Relaxed structures: Hg0.5Cd0.5S0.3125Te0.6875/Hg0.375Cd0.625Se0.625Te0.375 on CdTe(001)

Each layer is strained to the substrate's lattice, and an alloy is one quasirandom cell.

Bulk Hg0.5Cd0.5S0.3125Te0.6875, strained in its (001) plane (8 Cd, 8 Hg, 5 S and 11 Te atoms), relaxed in r2SCAN+rVV10:
32
Lattice="9.232 0 0 0 9.232 0 0 0 12.0046" pbc="T T T"
Cd 0.013 4.639 0.839
Hg 0.162 9.221 0.821
Cd 4.583 4.657 0.892
Cd 4.393 9.199 0.959
Te 6.945 9.173 2.326
S 2.264 0.014 2.407
Te 6.944 4.665 2.427
Te 2.271 4.609 2.475
Cd 2.128 7.104 3.827
Cd 2.287 2.136 3.893
Hg 6.982 2.27 3.858
Cd 7.15 6.953 4.072
S 4.566 2.312 5.134
S 0.057 2.292 5.2
Te 4.576 6.932 5.252
S 0.092 6.934 5.362
Hg 0.04 0.085 6.604
Hg 4.59 0.202 6.593
Cd 4.444 4.42 6.578
Hg 0.092 4.522 6.572
S 2.306 4.566 8.028
Te 6.93 0.041 8.129
Te 6.908 4.574 8.068
Te 2.315 0.037 8.203
Cd 2.333 6.693 9.455
Hg 2.335 2.522 9.611
Hg 6.904 6.912 9.68
Hg 6.924 2.323 9.779
Te 0.077 6.906 11.184
Te 4.537 6.928 11.239
Te 0.066 2.331 11.271
Te 4.571 2.308 11.335

A superlattice of the two layers (29 Cd, 19 Hg, 9 S, 14 Se and 25 Te atoms), relaxed in r2SCAN:
96
Lattice="9.232 0 0 0 9.232 0 0 0 35.7513" pbc="T T T"
Cd 0.016 4.587 0.626
Hg 0.075 0.026 0.818
Cd 4.578 4.727 0.863
Cd 4.439 9.138 0.986
S 2.238 0.014 2.344
Te 6.988 4.674 2.322
Te 2.22 4.605 2.363
Te 6.95 9.174 2.384
Cd 2.094 7.085 3.746
Cd 2.283 2.153 3.832
Hg 6.988 2.332 3.821
Cd 7.168 6.896 4.05
S 4.553 2.324 5.109
S 0.066 2.304 5.184
Te 4.561 6.906 5.177
S 0.102 6.926 5.349
Hg 4.578 0.175 6.524
Hg 0.035 0.093 6.589
Cd 4.436 4.426 6.58
Hg 0.098 4.528 6.571
S 2.306 4.575 8.044
Te 6.913 0.024 8.102
Te 6.907 4.577 8.074
Te 2.321 0.027 8.18
Cd 2.33 6.703 9.481
Hg 2.334 2.508 9.604
Hg 6.91 6.918 9.699
Hg 6.928 2.299 9.764
Te 0.078 6.905 11.226
Te 0.067 2.328 11.276
Te 4.569 2.306 11.327
Te 4.538 6.93 11.269
Cd 0.007 4.623 12.88
Cd 4.59 4.642 12.91
Hg 0.202 9.23 12.86
Cd 4.365 9.215 12.978
Te 6.936 9.217 14.301
S 2.277 0.027 14.492
Te 2.282 4.597 14.515
Te 6.935 4.633 14.472
Hg 6.992 2.236 15.946
Cd 2.176 7.084 15.893
Cd 2.295 2.167 16
Cd 7.085 6.997 16.012
S 0.032 2.286 17.293
S 4.604 2.289 17.259
S 0.036 6.937 17.324
Te 4.607 6.953 17.367
Cd 9.198 4.589 18.522
Hg 0.039 0.016 18.66
Cd 4.615 0.203 18.727
Cd 4.674 4.418 18.705
Se 6.988 4.58 20.083
Te 2.259 4.585 20.197
Te 2.297 0.017 20.319
Te 6.969 0.027 20.256
Hg 6.964 6.787 21.637
Hg 7.056 2.446 21.732
Cd 2.142 2.348 21.888
Cd 2.287 6.868 21.851
Se 4.661 6.858 23.139
Te 4.648 2.368 23.238
Se 9.196 6.895 23.22
Se 9.182 2.334 23.373
Hg 4.691 9.116 24.582
Hg 9.206 4.672 24.731
Hg 9.169 9.173 24.73
Cd 4.645 4.756 24.769
Se 2.333 4.667 26.135
Se 6.908 4.66 26.177
Te 2.346 9.19 26.196
Se 6.893 9.185 26.164
Cd 6.827 2.303 27.471
Cd 2.414 2.445 27.597
Cd 6.923 6.924 27.608
Cd 2.311 6.793 27.731
Te 9.195 2.37 29.026
Se 9.194 6.865 29.037
Se 4.663 2.36 29.054
Se 4.658 6.87 29.06
Cd 4.617 9.229 30.358
Hg 0.042 9.161 30.458
Cd 4.76 4.622 30.558
Cd 9.079 4.722 30.628
Te 2.317 4.657 32.035
Te 2.354 9.189 32.043
Te 6.915 9.2 32.015
Se 6.904 4.647 32.173
Cd 2.24 2.314 33.58
Hg 6.934 2.307 33.589
Cd 2.324 6.912 33.721
Hg 6.887 6.931 33.672
Se 0.005 2.279 35.032
Se 0.009 6.947 35.086
Te 4.585 2.289 35.17
Se 4.586 6.961 35.166
